Relaxed structures from a DFT study of interstitial O in a stack of amorphous SiO2 between Mo(110) electrodes with 1.8 more O per nm²

They can include metastable forms and reference structures, such as a clean host or a free molecule. Learned potentials proposed many of the starting structures, and made any amorphous part.

A periodic cell (Mo80O89Si42), relaxed in r2SCAN:
211
Lattice="10.3305 0 0 -0.961 10.8722 0 0.6395 -0.0669 28.3016" pbc="T T T"
Mo 0.232 2.484 0
Mo 7.986 3.11 0.024
Mo 5.306 3.783 0.045
Mo 2.772 4.317 0.03
Mo 5.101 6.455 0.008
Mo 2.452 7.215 0.025
Mo -0.15 7.758 0.024
Mo -0.458 10.737 0.02
Mo 8.147 0.515 0.068
Mo 2.947 1.737 0.087
Mo 7.696 5.854 0.105
Mo 2.103 9.861 0.088
Mo 4.374 0.01 2.149
Mo 6.217 7.539 2.145
Mo 8.634 9.584 2.076
Mo 5.998 10.262 2.148
Mo 1.669 0.754 2.24
Mo 9.36 1.412 2.194
Mo 6.729 2.111 2.213
Mo 4.137 2.746 2.229
Mo 1.449 3.447 2.219
Mo 9.155 4.121 2.238
Mo 6.516 4.809 2.206
Mo 3.867 5.476 2.177
Mo 1.212 6.145 2.212
Mo 8.896 6.836 2.151
Mo 3.614 8.172 2.216
Mo 0.98 8.894 2.176
Mo -0.396 8.034 4.241
Mo 8.184 0.39 4.412
Mo 5.557 1.043 4.435
Mo 2.911 1.707 4.439
Mo 7.967 3.093 4.449
Mo 7.709 5.807 4.433
Mo 5.05 6.481 4.428
Mo 2.448 7.13 4.438
Mo 7.429 8.545 4.387
Mo 4.814 9.197 4.412
Mo 2.183 9.893 4.425
Mo -0.484 10.608 4.424
Mo 0.257 2.453 4.483
Mo 5.318 3.761 4.464
Mo 2.693 4.413 4.465
Mo 0.039 5.133 4.476
O 0.62 6.946 5.56
Mo 4.383 0.005 6.61
Mo 6.297 7.498 6.614
Mo 1.024 8.849 6.639
Mo 1.689 0.681 6.687
Mo 9.395 1.376 6.725
Mo 6.753 2.06 6.706
Mo 4.105 2.715 6.713
Mo 1.49 3.365 6.736
Mo 6.525 4.745 6.66
Mo 3.896 5.435 6.718
Mo 8.881 6.831 6.707
Mo 3.67 8.134 6.701
Mo 8.668 9.553 6.682
Mo 6.046 10.189 6.652
Mo 9.159 4.083 6.762
Mo 1.389 5.926 7.076
Mo 2.171 9.827 8.736
Mo 5.568 0.974 8.76
Mo 2.967 1.574 8.802
Mo 7.713 5.926 8.772
Mo 5.194 6.452 8.781
Mo -0.256 7.865 8.848
Mo 4.867 9.25 8.765
Mo 8.253 0.432 8.852
Mo 7.838 3.017 8.927
Mo -0.044 4.97 8.921
Mo -0.401 10.368 8.912
Mo 0.203 2.443 8.987
Mo 5.219 3.859 8.994
Mo 2.578 7.267 9.016
Mo 7.375 8.57 8.973
Mo 2.679 4.174 9.139
O 1.858 2.58 10.153
O 9.318 6.248 10.334
O 9.846 0.659 10.407
O 6.496 3.223 10.621
O 4.144 6.912 10.58
Si 1.202 8.782 10.829
O 7.077 8.484 10.898
Si 4.295 5.307 10.954
O 2.698 4.953 11.363
Si 9.783 6.531 11.899
O 0.653 7.623 11.869
O 1.726 9.884 11.921
Si 9.8 0.6 12.053
Si 6.549 3.932 12.088
O 5.295 4.956 12.23
O 8.119 4.456 12.332
O 0.24 5.182 12.433
Si 7.61 8.594 12.406
O 8.914 1.841 12.576
O 8.375 10.021 12.557
O 0.907 0.836 12.688
Si 1.777 4.711 12.683
O 8.573 7.288 12.701
O 4.04 9.915 13.049
O 1.944 3.169 13.113
Si 2.452 10.13 13.324
O 6.737 2.907 13.373
Si 8.38 3.149 13.353
O 6.402 8.669 13.488
Si 1.77 1.685 13.728
O 3.112 0.781 13.871
O 2.391 5.597 13.869
Si 5.128 9.402 14.14
O 1.985 9.059 14.472
O 9.258 3.469 14.671
O 5.497 10.75 14.965
O 4.395 8.334 15.113
O 1.021 1.913 15.162
O 5.353 2.373 15.506
Si 2.397 5.343 15.465
Si 2.864 8.339 15.644
Si 0.126 3.144 15.76
O 3.773 4.561 15.811
O 1.091 4.457 15.92
Si 6.256 1.097 15.978
O 2.361 6.85 16.06
O 7.746 1.588 16.35
Si 4.921 3.628 16.439
O 6.287 4.443 16.847
O 2.783 9.257 16.97
O 9.822 2.705 17.206
O 5.566 0.635 17.372
O 5.24 6.784 17.354
Si 8.697 1.588 17.649
O 0.343 9.817 17.708
O 4.305 2.995 17.799
O 9.356 0.132 17.858
Si 6.406 5.704 17.857
O 7.956 6.167 18.065
Si 1.893 10.001 18.073
O 3.144 0.711 18.246
Si 4.546 1.49 18.317
Si 9.385 10.028 18.654
Si 4.467 6.648 18.813
O 2.906 6.188 18.903
O 8.722 8.566 18.85
O 7.827 1.817 19.022
O 0.194 6.595 19.08
Si 8.928 6.983 19.117
O 5.589 5.518 19.3
O 4.683 8.058 19.53
O 2.209 9.355 19.497
O 5.25 1.555 19.769
Si 1.591 6.266 19.89
Si 6.784 1.132 20.09
O 5.856 10.377 20.115
O 9.828 10.702 20.072
O 8.372 6.678 20.598
O 1.39 4.867 20.682
Si 5.189 9.025 20.706
O 1.959 7.353 21.038
Si 2.31 8.934 21.038
O 6.355 8.27 21.524
O 7.127 1.655 21.569
O 3.818 9.279 21.571
Si -0.208 10.513 21.662
Si 7.382 7.041 21.805
O 1.162 9.68 21.886
Si 1.258 4.334 22.198
O 6.539 5.747 22.213
O 8.784 9.78 22.217
O 10.261 3.395 22.334
O 0.982 1.006 22.492
O 2.512 3.354 22.606
Si 7.408 1.556 23.139
O 8.247 7.447 23.114
O 4.883 4.182 23.232
Si 10.346 2.053 23.259
O 1.23 5.567 23.257
O 8.962 1.231 23.416
Si 5.762 5.477 23.587
Si 8.381 8.986 23.566
O 7.23 3.01 23.782
Si 3.555 3.517 23.83
O 6.458 0.49 23.9
O 4.824 6.703 24.028
O 7.039 9.372 24.386
O 9.675 9.18 24.529
O 3.975 2.236 24.729
O 0.475 2.548 24.739
O 4.342 9.11 24.719
O 6.787 5.247 24.845
Si 1.755 5.643 24.811
O 2.943 4.552 24.908
Si 5.648 10.076 24.88
O 2.435 7.131 25.035
Si 4.026 7.569 25.131
Si 7.223 3.737 25.205
O 0.456 5.08 25.676
O 8.642 3.57 25.978
O 6.053 3.074 26.136
Si 10.364 3.465 26.051
Si 9.793 9.078 26.106
Si 4.481 2.376 26.305
O 5.726 10.461 26.461
O 4.602 7.388 26.674
O 9.31 7.642 26.733
O 0.929 9.367 26.76
O 8.807 10.129 26.91
O 2.444 5.574 27.206
Mo 5.42 9.126 28.132
Mo 6.139 0.877 28.211
Mo 0.744 5.105 28.266
Mo 8.032 8.489 28.291

A periodic cell (Mo80O89Si42), relaxed in r2SCAN:
211
Lattice="10.3305 0 0 -0.961 10.8722 0 0.6395 -0.0669 28.3016" pbc="T T T"
Mo 8.158 0.464 0.011
Mo 0.233 2.504 0.019
Mo 7.984 3.088 0.03
Mo 5.285 3.777 0.04
Mo 2.762 4.296 0.019
Mo 5.062 6.418 0.01
Mo 2.417 7.197 0.032
Mo -0.445 10.763 0.025
Mo 2.949 1.725 0.09
Mo 7.671 5.79 0.135
Mo 7.318 8.517 0.063
Mo 2.081 9.833 0.052
Mo 8.617 9.579 2.078
Mo 3.407 10.866 2.144
Mo 1.671 0.746 2.249
Mo 9.353 1.395 2.193
Mo 6.728 2.083 2.198
Mo 4.13 2.733 2.229
Mo 1.442 3.441 2.22
Mo 9.149 4.104 2.247
Mo 6.503 4.789 2.208
Mo 3.852 5.464 2.179
Mo 1.194 6.143 2.206
Mo 8.888 6.823 2.161
Mo 6.195 7.52 2.153
Mo 3.601 8.161 2.209
Mo 0.96 8.889 2.15
Mo 5.986 10.257 2.159
Mo -0.4 8.02 4.231
Mo 8.175 0.376 4.409
Mo 5.545 1.028 4.433
Mo 2.899 1.691 4.437
Mo 7.697 5.79 4.437
Mo 5.037 6.462 4.432
Mo 2.432 7.121 4.437
Mo 7.422 8.532 4.388
Mo 4.806 9.179 4.406
Mo 2.171 9.878 4.419
Mo -0.496 10.593 4.417
Mo 0.246 2.441 4.484
Mo 7.955 3.077 4.45
Mo 5.308 3.738 4.463
Mo 2.679 4.401 4.468
Mo 0.029 5.117 4.479
O 0.604 6.933 5.562
Mo 4.376 -0.008 6.605
Mo 6.288 7.484 6.614
Mo 1.014 8.837 6.635
Mo 6.034 10.175 6.648
Mo 1.682 0.669 6.684
Mo 9.388 1.359 6.724
Mo 6.746 2.044 6.706
Mo 4.097 2.703 6.711
Mo 1.483 3.351 6.737
Mo 6.516 4.732 6.66
Mo 3.887 5.422 6.712
Mo 8.874 6.819 6.706
Mo 3.658 8.121 6.7
Mo 8.659 9.54 6.681
Mo 9.151 4.067 6.764
Mo 1.378 5.913 7.077
Mo 2.162 9.812 8.734
Mo 5.56 0.959 8.756
Mo 2.957 1.56 8.801
Mo 7.705 5.914 8.774
Mo 5.188 6.442 8.776
Mo -0.263 7.851 8.844
Mo 4.858 9.236 8.763
Mo 8.246 0.411 8.854
Mo 7.827 3.007 8.922
Mo -0.05 4.957 8.921
Mo -0.407 10.355 8.915
Mo 0.194 2.428 8.988
Mo 5.211 3.844 8.99
Mo 2.568 7.252 9.011
Mo 7.368 8.561 8.971
Mo 2.674 4.16 9.138
O 1.852 2.569 10.152
O 9.312 6.235 10.334
O 9.837 0.648 10.409
O 6.487 3.209 10.62
O 4.137 6.905 10.574
Si 1.191 8.792 10.826
Si 4.292 5.3 10.95
O 7.091 8.479 10.898
O 2.697 4.945 11.363
Si 9.781 6.523 11.897
O 0.647 7.618 11.853
O 1.711 9.881 11.933
Si 9.799 0.594 12.056
Si 6.547 3.925 12.083
O 5.295 4.953 12.223
O 8.121 4.444 12.321
O 0.242 5.179 12.436
Si 7.616 8.588 12.409
O 8.898 1.825 12.577
O 8.393 10.009 12.564
O 0.905 0.85 12.683
Si 1.78 4.71 12.686
O 8.573 7.278 12.705
O 4.035 9.909 13.047
O 1.951 3.172 13.123
Si 8.377 3.141 13.349
Si 2.448 10.126 13.33
O 6.733 2.907 13.374
O 6.402 8.672 13.482
Si 1.771 1.685 13.732
O 3.11 0.777 13.874
O 2.397 5.601 13.868
Si 5.127 9.402 14.136
O 1.987 9.057 14.481
O 9.261 3.465 14.662
O 5.495 10.753 14.957
O 4.4 8.332 15.111
O 1.021 1.91 15.165
O 5.361 2.377 15.509
Si 2.401 5.342 15.465
Si 2.871 8.336 15.648
Si 0.127 3.145 15.756
O 3.776 4.559 15.814
O 1.093 4.458 15.913
Si 6.261 1.097 15.975
O 2.367 6.847 16.064
O 7.753 1.583 16.344
Si 4.929 3.632 16.442
O 6.293 4.455 16.846
O 2.797 9.253 16.975
O 9.82 2.712 17.203
O 5.573 0.633 17.369
O 5.244 6.794 17.37
Si 8.704 1.585 17.644
O 0.358 9.802 17.718
O 9.376 0.136 17.846
O 4.322 2.998 17.806
Si 6.408 5.709 17.865
O 7.957 6.176 18.081
Si 1.908 10.004 18.075
O 3.148 0.718 18.229
Si 4.554 1.488 18.315
Si 9.397 10.033 18.654
Si 4.473 6.648 18.828
O 2.909 6.199 18.91
O 8.722 8.578 18.862
O 7.832 1.804 19.018
O 0.196 6.609 19.082
Si 8.929 6.996 19.129
O 5.589 5.51 19.305
O 2.245 9.379 19.504
O 4.699 8.047 19.561
O 5.256 1.539 19.769
Si 1.591 6.282 19.893
Si 6.792 1.123 20.091
O 5.87 10.368 20.132
O -0.489 10.721 20.065
O 8.381 6.693 20.614
O 1.386 4.884 20.684
Si 5.203 9.02 20.733
O 1.957 7.372 21.038
Si 2.322 8.95 21.044
O 7.138 1.659 21.565
O 6.363 8.27 21.564
O 3.828 9.281 21.592
Si -0.198 10.533 21.656
Si 7.41 7.056 21.837
O 1.174 9.704 21.882
Si 1.258 4.353 22.201
O 8.79 9.798 22.203
O 10.262 3.416 22.346
O 6.587 5.751 22.256
O 0.99 1.027 22.486
O 2.511 3.371 22.605
Si 7.419 1.557 23.135
O 8.293 7.471 23.133
O 4.883 4.195 23.226
Si 10.357 2.069 23.264
O 1.239 5.59 23.256
O 8.974 1.248 23.418
Si 5.774 5.474 23.606
Si 8.435 9.014 23.574
O 7.216 3.006 23.784
Si 3.554 3.532 23.828
O 6.482 0.478 23.894
O 4.84 6.705 24.04
O 7.101 9.394 24.417
O 9.76 9.244 24.486
O 3.974 2.247 24.723
O 0.492 2.559 24.744
O 4.386 9.109 24.734
Si 1.756 5.659 24.812
O 2.942 4.564 24.909
O 6.767 5.221 24.886
Si 5.691 10.079 24.89
O 2.45 7.142 25.042
Si 4.042 7.572 25.139
Si 7.219 3.71 25.218
O 0.447 5.094 25.664
O 8.646 3.547 25.975
Si 10.366 3.477 26.05
Si 9.849 9.288 26.076
O 6.068 3.011 26.15
Si 4.468 2.366 26.302
O 5.753 10.477 26.469
O 4.604 7.386 26.687
O 9.235 7.913 26.717
O 9.065 10.565 26.722
O 1 9.399 26.784
O 2.42 5.568 27.209
Mo 5.414 9.1 28.134
Mo 6.147 0.854 28.22
Mo 0.713 5.137 28.268
Mo 0.36 7.681 28.281

A periodic cell (Mo80O89Si42), relaxed in r2SCAN:
211
Lattice="10.3305 0 0 -0.961 10.8722 0 0.6395 -0.0669 28.3016" pbc="T T T"
Mo 8.192 0.393 0.033
Mo 2.982 1.67 0.039
Mo 7.994 3.067 0.025
Mo 5.31 3.746 0.007
Mo 5.085 6.396 0.007
Mo 2.426 7.167 0.014
Mo -0.433 10.713 0.035
Mo 7.695 5.77 0.12
Mo 7.333 8.5 0.107
Mo 2.095 9.805 0.052
Mo 1.495 3.366 2.112
Mo 3.876 5.445 2.146
Mo 3.419 10.838 2.134
Mo 1.689 0.701 2.235
Mo 9.37 1.345 2.186
Mo 6.739 2.058 2.184
Mo 4.153 2.708 2.199
Mo 9.149 4.067 2.196
Mo 6.516 4.776 2.201
Mo 1.22 6.119 2.178
Mo 8.916 6.789 2.166
Mo 6.218 7.498 2.171
Mo 3.616 8.147 2.195
Mo 0.963 8.858 2.163
Mo 8.665 9.505 2.172
Mo 6.003 10.234 2.178
Mo 0.17 4.933 4.263
Mo 8.164 0.367 4.423
Mo 5.534 1.032 4.427
Mo 2.887 1.685 4.412
Mo 7.947 3.063 4.426
Mo 5.303 3.745 4.45
Mo 2.678 4.406 4.411
Mo 7.673 5.813 4.438
Mo 5.046 6.459 4.421
Mo 2.409 7.148 4.401
Mo -0.239 7.85 4.408
Mo 7.417 8.543 4.426
Mo 4.804 9.182 4.402
Mo 2.159 9.862 4.426
Mo -0.492 10.54 4.436
Mo 0.243 2.382 4.452
O 9.555 6.132 5.497
Mo 4.331 0.02 6.597
Mo 1.648 0.728 6.689
Mo 9.35 1.404 6.723
Mo 6.697 2.061 6.689
Mo 4.057 2.753 6.687
Mo 1.433 3.409 6.675
Mo 6.458 4.768 6.674
Mo 3.784 5.478 6.668
Mo 1.207 6.121 6.735
Mo 6.193 7.523 6.651
Mo 3.576 8.161 6.652
Mo 0.968 8.885 6.651
Mo 8.623 9.589 6.718
Mo 5.988 10.216 6.655
Mo 9.072 4.086 6.772
Mo 8.663 7.01 6.994
Mo 5.532 1.013 8.749
Mo 2.935 1.627 8.775
Mo -0.061 5.075 8.839
Mo 5.069 6.48 8.757
Mo 4.764 9.27 8.767
Mo 2.124 9.899 8.754
Mo 8.201 0.439 8.876
Mo 7.813 3.073 8.864
Mo 5.186 3.9 8.949
Mo 7.611 5.928 8.919
Mo 2.426 7.251 8.916
Mo -0.261 7.906 8.911
Mo -0.445 10.428 8.923
Mo 0.163 2.539 8.956
Mo 2.538 4.338 8.968
Mo 7.22 8.664 9.091
O 1.836 2.699 10.058
O 9.788 0.737 10.406
O 9.324 6.281 10.364
O 4.032 6.949 10.534
O 6.476 3.315 10.589
Si 1.174 8.797 10.848
Si 4.223 5.345 10.928
O 7.052 8.424 10.988
O 2.661 4.979 11.371
Si 9.798 6.544 11.935
O 0.679 7.626 11.901
O 1.752 9.893 11.914
Si 9.767 0.646 12.051
Si 6.516 3.997 12.068
O 5.258 5.02 12.191
O 8.09 4.507 12.337
O 0.228 5.191 12.482
Si 7.626 8.604 12.475
O 8.355 10.057 12.548
O 0.897 0.872 12.641
O 8.884 1.875 12.607
Si 1.774 4.725 12.699
O 8.612 7.318 12.761
O 1.954 3.181 13.12
O 4.048 9.923 13.075
Si 2.455 10.134 13.333
O 6.689 2.96 13.351
Si 8.336 3.194 13.357
O 6.429 8.687 13.564
Si 1.749 1.695 13.716
O 3.082 0.778 13.876
O 2.401 5.604 13.886
Si 5.125 9.403 14.176
O 1.98 9.056 14.47
O 9.21 3.507 14.682
O 5.475 10.747 15.009
O 0.967 1.921 15.133
O 4.384 8.318 15.12
O 5.341 2.375 15.528
Si 2.387 5.348 15.48
Si 2.852 8.34 15.649
Si 0.094 3.161 15.748
O 3.759 4.565 15.846
O 1.075 4.462 15.913
Si 6.247 1.105 16.008
O 2.343 6.857 16.079
O 7.741 1.598 16.355
Si 4.915 3.634 16.461
O 6.289 4.448 16.849
O 2.789 9.283 16.959
O 9.814 2.719 17.204
O 5.575 0.65 17.411
O 5.252 6.79 17.366
Si 8.698 1.595 17.649
O 0.355 9.838 17.701
O 4.316 3.006 17.832
O 9.362 0.141 17.85
Si 6.417 5.707 17.861
O 7.967 6.171 18.069
Si 1.904 10.013 18.076
O 3.155 0.72 18.282
Si 4.555 1.503 18.356
Si 9.395 10.04 18.645
Si 4.479 6.64 18.822
O 8.736 8.576 18.837
O 2.917 6.183 18.905
O 7.834 1.818 19.026
O 0.206 6.607 19.075
Si 8.94 6.995 19.114
O 5.601 5.51 19.304
O 2.221 9.337 19.486
O 4.696 8.042 19.551
O 5.266 1.564 19.805
Si 1.598 6.27 19.888
Si 6.802 1.122 20.095
O 5.863 10.366 20.1
O -0.493 10.714 20.063
O 8.386 6.702 20.598
O 1.383 4.871 20.673
Si 5.202 9.022 20.716
O 1.974 7.351 21.04
Si 2.322 8.933 21.032
O 6.367 8.279 21.548
O 7.178 1.616 21.574
O 3.827 9.286 21.572
Si -0.194 10.521 21.652
Si 7.41 7.059 21.818
O 1.173 9.684 21.871
Si 1.269 4.338 22.191
O 6.581 5.755 22.228
O 8.797 9.79 22.208
O 10.276 3.397 22.345
O 1.005 1.012 22.484
O 2.531 3.362 22.58
Si 7.445 1.538 23.145
O 8.291 7.459 23.119
O 4.903 4.187 23.215
O 1.254 5.573 23.248
Si 10.378 2.054 23.268
O 8.997 1.233 23.445
Si 5.791 5.469 23.589
Si 8.445 8.996 23.574
O 7.238 3.001 23.76
Si 3.573 3.518 23.804
O 6.502 0.474 23.916
O 4.857 6.693 24.039
O 7.113 9.378 24.42
O 9.771 9.207 24.487
O 3.995 2.223 24.684
O 0.525 2.551 24.742
O 4.398 9.097 24.729
Si 1.775 5.64 24.803
O 2.958 4.54 24.893
O 6.802 5.22 24.856
Si 5.706 10.062 24.896
O 2.466 7.125 25.033
Si 4.055 7.559 25.134
Si 7.241 3.707 25.193
O 0.462 5.084 25.657
O 8.663 3.531 25.957
Si 10.38 3.467 26.041
O 6.078 3.018 26.116
Si 9.851 9.27 26.077
Si 4.5 2.325 26.259
O 5.761 10.446 26.478
O 4.611 7.376 26.687
O 9.218 7.909 26.731
O 9.11 10.58 26.704
O 1.006 9.343 26.792
O 2.447 5.539 27.182
Mo 5.464 9.057 28.135
Mo 6.172 0.832 28.218
Mo 0.736 5.113 28.238
Mo 0.898 2.386 28.29
Mo 3.426 4.184 28.277
Mo 0.362 7.665 28.282

A periodic cell (Mo80O89Si42), relaxed in r2SCAN:
211
Lattice="10.3305 0 0 -0.961 10.8722 0 0.6395 -0.0669 28.3016" pbc="T T T"
Mo 8.225 0.391 0.029
Mo 0.282 2.464 0.004
Mo 8.03 3.059 0.043
Mo 5.317 3.744 0.029
Mo 2.462 7.126 0.005
Mo 2.114 9.76 0.006
Mo -0.403 10.716 0.018
Mo 2.997 1.679 0.08
Mo 7.715 5.751 0.144
Mo 7.334 8.477 0.076
Mo 1.05 8.811 2.071
Mo 8.71 9.493 2.127
Mo 3.468 10.829 2.121
Mo 1.746 0.698 2.209
Mo 9.403 1.347 2.172
Mo 6.766 2.053 2.195
Mo 4.17 2.704 2.221
Mo 1.463 3.404 2.212
Mo 9.169 4.057 2.237
Mo 6.533 4.758 2.205
Mo 3.888 5.434 2.169
Mo 1.239 6.099 2.21
Mo 8.951 6.77 2.182
Mo 6.247 7.485 2.17
Mo 3.671 8.138 2.182
Mo 6.051 10.233 2.178
Mo -0.279 10.365 4.207
Mo 8.187 0.378 4.42
Mo 5.585 1.016 4.428
Mo 2.919 1.69 4.425
Mo 2.673 4.409 4.445
Mo 7.709 5.787 4.431
Mo 5.069 6.458 4.432
Mo 2.443 7.129 4.407
Mo -0.193 7.792 4.417
Mo 7.483 8.496 4.394
Mo 4.858 9.174 4.403
Mo 2.235 9.843 4.404
Mo 0.26 2.402 4.462
Mo 7.945 3.083 4.462
Mo 5.313 3.74 4.459
Mo 0.034 5.092 4.474
O 10 0.545 5.525
Mo 4.371 0.028 6.606
Mo 6.277 7.515 6.612
Mo 1.024 8.853 6.621
Mo 1.707 0.744 6.715
Mo 6.717 2.085 6.748
Mo 4.082 2.751 6.688
Mo 1.443 3.442 6.721
Mo 9.126 4.168 6.722
Mo 6.493 4.773 6.665
Mo 3.83 5.47 6.672
Mo 1.227 6.144 6.71
Mo 8.891 6.864 6.663
Mo 3.642 8.163 6.67
Mo 8.654 9.573 6.724
Mo 6.024 10.213 6.687
Mo 9.27 1.533 7.08
Mo 5.534 1.012 8.768
Mo 2.932 1.615 8.772
Mo -0.062 5.129 8.84
Mo 7.664 5.926 8.822
Mo 5.124 6.469 8.756
Mo -0.247 7.912 8.832
Mo 4.824 9.261 8.769
Mo 2.172 9.88 8.751
Mo 2.468 7.279 8.945
Mo 7.36 8.57 8.93
Mo 8.212 0.457 8.994
Mo 7.747 3.218 9.019
Mo 5.192 3.92 8.966
Mo 2.568 4.344 8.964
Mo -0.413 10.392 8.955
Mo 0.102 2.671 9.074
O 1.86 2.686 10.056
O 9.312 6.331 10.323
O 9.806 0.672 10.46
O 4.075 6.956 10.529
O 6.356 3.176 10.661
Si 1.161 8.837 10.829
Si 4.228 5.348 10.934
O 7.084 8.544 10.879
O 2.658 5.012 11.378
Si 9.769 6.583 11.897
O 0.625 7.688 11.889
O 1.711 9.936 11.912
Si 9.753 0.608 12.104
Si 6.474 3.95 12.097
O 5.249 5.012 12.207
O 8.07 4.429 12.283
O 0.205 5.234 12.442
Si 7.581 8.611 12.4
O 8.817 1.815 12.624
O 8.367 10.019 12.612
O 0.86 0.88 12.715
Si 1.744 4.755 12.688
O 8.532 7.297 12.694
O 1.901 3.205 13.102
O 4.012 9.958 13.054
Si 2.423 10.169 13.326
O 6.668 2.968 13.417
Si 8.318 3.163 13.359
O 6.354 8.681 13.459
Si 1.741 1.729 13.739
O 3.08 0.82 13.873
O 2.36 5.618 13.892
Si 5.095 9.417 14.135
O 1.957 9.089 14.466
O 9.223 3.497 14.658
O 5.469 10.749 14.986
O 4.362 8.334 15.09
O 1.001 1.961 15.175
O 5.303 2.366 15.532
Si 2.361 5.366 15.487
Si 2.836 8.361 15.634
Si 0.085 3.183 15.76
O 3.723 4.562 15.848
O 1.04 4.5 15.934
Si 6.225 1.1 15.995
O 2.331 6.878 16.073
O 7.716 1.603 16.347
Si 4.886 3.632 16.46
O 6.26 4.451 16.839
O 2.781 9.297 16.949
O 9.782 2.732 17.203
O 5.559 0.64 17.401
O 5.232 6.796 17.362
Si 8.677 1.595 17.64
O 0.343 9.835 17.694
O 9.353 0.144 17.829
O 4.303 3.003 17.838
Si 6.394 5.707 17.856
O 7.945 6.168 18.068
Si 1.892 10.013 18.071
O 3.14 0.719 18.284
Si 4.544 1.496 18.351
Si 9.378 10.041 18.632
Si 4.461 6.646 18.82
O 8.719 8.576 18.822
O 2.897 6.193 18.902
O 7.82 1.805 19.024
O 0.184 6.602 19.077
Si 8.919 6.996 19.111
O 5.578 5.509 19.297
O 2.209 9.327 19.477
O 4.689 8.044 19.555
O 5.255 1.546 19.801
Si 1.58 6.27 19.887
Si 6.792 1.115 20.101
O 5.863 10.359 20.129
O 9.814 10.715 20.052
O 8.365 6.714 20.597
O 1.378 4.868 20.673
Si 5.189 9.014 20.73
O 1.951 7.351 21.04
Si 2.305 8.932 21.026
O 7.162 1.634 21.574
O 6.337 8.257 21.574
O 3.806 9.283 21.572
Si -0.212 10.525 21.64
Si 7.403 7.054 21.833
O 1.156 9.69 21.857
Si 1.262 4.337 22.192
O 8.781 9.793 22.202
O 10.265 3.402 22.349
O 6.608 5.732 22.252
O 0.99 1.016 22.472
O 2.518 3.353 22.588
Si 7.435 1.538 23.144
O 8.292 7.464 23.125
O 4.895 4.17 23.198
O 1.248 5.573 23.246
Si 10.368 2.054 23.266
O 8.988 1.232 23.44
Si 5.785 5.446 23.595
Si 8.446 9.003 23.575
O 7.232 2.993 23.78
Si 3.567 3.512 23.807
O 6.495 0.463 23.904
O 4.849 6.679 24.021
O 7.12 9.384 24.43
O 9.782 9.224 24.474
O 3.993 2.235 24.711
O 0.517 2.544 24.743
O 4.402 9.085 24.718
Si 1.771 5.639 24.8
O 2.959 4.546 24.886
O 6.759 5.192 24.89
Si 5.702 10.058 24.892
O 2.466 7.121 25.036
Si 4.059 7.548 25.122
Si 7.235 3.686 25.219
O 0.466 5.077 25.659
O 8.666 3.539 25.973
Si 10.383 3.461 26.046
Si 9.88 9.285 26.064
O 6.103 2.956 26.152
Si 4.484 2.35 26.291
O 5.741 10.445 26.475
O 4.63 7.363 26.669
O 9.248 7.924 26.714
O 9.138 10.593 26.692
O 1.038 9.359 26.778
O 2.453 5.514 27.184
Mo 5.516 9.032 28.119
Mo 6.198 0.832 28.224
Mo 3.452 4.183 28.298
Mo 0.759 5.098 28.26
Mo 5.739 6.315 28.295
Mo 0.369 7.622 28.262
